Relaxed structures: GaAs0.1875P0.1875Sb0.625/GaAs0.1875Sb0.8125 on GaAs0.1875P0.1875Sb0.625(001)

Each layer is strained to the substrate's lattice, and an alloy is one quasirandom cell.

Bulk GaAs0.1875P0.1875Sb0.625, strained in its (001) plane (3 As, 16 Ga, 3 P and 10 Sb atoms), relaxed in r2SCAN+rVV10:
32
Lattice="8.3396 0 0 0 8.3396 0 0 0 11.7663" pbc="T T T"
Ga 8.334 4.003 0.569
Ga 4.172 4.156 0.723
Ga 8.291 0.115 0.807
Ga 4.23 0.048 0.961
As 2.042 0.056 2.202
P 6.308 0.061 2.217
Sb 2.032 4.124 2.205
Sb 6.305 4.134 2.212
Ga 2.057 6.374 3.581
Ga 6.292 6.427 3.553
Ga 6.392 1.935 3.704
Ga 1.942 1.971 3.739
Sb 4.174 2.02 5.13
P 8.331 1.99 5.132
Sb 4.179 6.338 5.136
Sb 8.336 6.299 5.145
Ga 8.334 3.999 6.435
Ga 0 0.118 6.647
Ga 4.175 4.153 6.593
Ga 4.167 0.046 6.808
As 2.033 0.059 8.095
As 6.304 0.058 8.089
Sb 2.032 4.125 8.091
Sb 6.308 4.122 8.085
Ga 2.052 6.379 9.484
Ga 6.287 6.37 9.464
Ga 1.938 1.969 9.644
Ga 6.395 1.976 9.626
Sb 4.176 2.02 11.039
P 8.326 1.991 11.048
Sb 4.18 6.34 11.043
Sb 8.33 6.3 11.053

Bulk GaAs0.1875Sb0.8125, strained in its (001) plane (GaAs0.1875Sb0.8125), relaxed in r2SCAN+rVV10:
{"group": "C2", "cell": {"a": 11.794, "b": 11.794, "c": 12.268, "beta": 90.0}, "sites": [["As", "2a", 0, 0.2448, 0], ["As", "4c", 0.0004, 0.0025, 0.7525], ["Ga", "4c", 0.115, 0.1248, 0.8754], ["Ga", "4c", 0.1192, 0.1195, 0.3679], ["Ga", "4c", 0.1194, 0.8811, 0.132], ["Ga", "4c", 0.1202, 0.8818, 0.6338], ["Ga", "4c", 0.1203, 0.3675, 0.116], ["Ga", "4c", 0.1257, 0.6257, 0.8771], ["Ga", "4c", 0.1261, 0.3742, 0.6227], ["Ga", "4c", 0.1269, 0.6253, 0.3753], ["Sb", "2a", 0, 0.7545, 0], ["Sb", "2b", 0, 0.2458, 0.5], ["Sb", "2b", 0, 0.7544, 0.5], ["Sb", "4c", 0.0004, 0.4976, 0.2479], ["Sb", "4c", 0.2455, 0.0003, 0.5], ["Sb", "4c", 0.2465, 0.9994, 0.0003], ["Sb", "4c", 0.2482, 0.2502, 0.7519], ["Sb", "4c", 0.2482, 0.2501, 0.2478]]}

A superlattice of the two layers (9 As, 48 Ga, 5 P and 34 Sb atoms), relaxed in r2SCAN:
96
Lattice="8.3396 0 0 0 8.3396 0 0 0 36.0511" pbc="T T T"
Ga 0.026 4.066 0.575
Ga 4.139 4.126 0.727
Ga 8.285 0.069 0.793
Ga 4.235 0.056 0.923
As 2.047 0.053 2.185
P 6.303 0.057 2.203
Sb 2.031 4.129 2.239
Sb 6.302 4.137 2.184
Ga 6.276 6.423 3.544
Ga 2.072 6.388 3.596
Ga 6.397 1.94 3.686
Ga 1.933 1.96 3.741
Sb 4.176 2.015 5.123
P 8.325 1.988 5.136
Sb 8.33 6.302 5.135
Sb 4.185 6.338 5.154
Ga 8.331 4.003 6.439
Ga 4.175 4.143 6.598
Ga 8.335 0.115 6.652
Ga 4.171 0.05 6.816
As 2.032 0.06 8.104
As 6.304 0.059 8.102
Sb 2.031 4.125 8.096
Sb 6.307 4.123 8.096
Ga 2.054 6.378 9.496
Ga 6.285 6.373 9.479
Ga 6.396 1.975 9.641
Ga 1.938 1.972 9.657
Sb 4.179 2.02 11.058
P 8.325 1.992 11.065
Sb 4.181 6.342 11.061
Sb 8.329 6.303 11.068
Ga 8.323 4.003 12.352
Ga 4.187 4.158 12.507
Ga 8.295 0.117 12.598
Ga 4.227 0.048 12.752
As 2.043 0.058 14.008
P 6.311 0.065 14.012
Sb 2.034 4.125 13.965
Sb 6.308 4.137 14.019
Ga 2.051 6.351 15.363
Ga 6.298 6.439 15.36
Ga 6.391 1.931 15.513
Ga 1.954 2.001 15.524
P 0.009 2.009 16.926
Sb 4.168 2.026 16.947
Sb 4.168 6.322 16.922
Sb 0.009 6.295 16.954
Ga 8.322 3.997 18.272
Ga 0.082 0.137 18.429
Ga 4.206 4.161 18.424
Ga 4.06 0.019 18.591
Sb 2.044 4.132 19.889
Sb 6.293 0.046 19.973
As 2.022 0.058 19.971
Sb 6.314 4.113 19.973
Ga 2.031 6.338 21.333
Ga 2.006 2.023 21.481
Ga 6.303 6.267 21.465
Ga 6.358 2.058 21.62
Sb 4.129 6.292 22.93
As 0.051 2.046 23.022
Sb 4.141 2.061 23.022
Sb 0.041 6.271 23.017
Ga 0.024 4.065 24.444
Ga 0.09 0.08 24.542
Ga 4.157 4.198 24.497
Ga 4.071 8.327 24.598
As 2.07 0.012 26.039
Sb 2.077 4.162 26.045
Sb 6.27 4.161 26.046
Sb 6.262 0.011 26.051
Ga 2.087 1.989 27.513
Ga 2.071 6.353 27.5
Ga 6.248 2.075 27.636
Ga 6.27 6.269 27.622
Sb 0.04 2.055 29.144
Sb 4.124 2.051 29.144
Sb 0.044 6.289 29.144
Sb 4.128 6.285 29.145
Ga 0.044 4.176 30.668
Ga 4.127 4.154 30.682
Ga 4.07 0.014 30.774
Ga 0.089 8.337 30.761
As 2.069 0.018 32.232
Sb 6.259 0.009 32.229
Sb 6.266 4.152 32.212
Sb 2.075 4.164 32.298
Ga 2.096 6.393 33.712
Ga 1.996 1.959 33.77
Ga 6.36 2.07 33.818
Ga 6.226 6.257 33.76
As 0.012 2.01 35.27
Sb 4.171 2.029 35.264
Sb 0.001 6.299 35.262
Sb 4.155 6.312 35.35
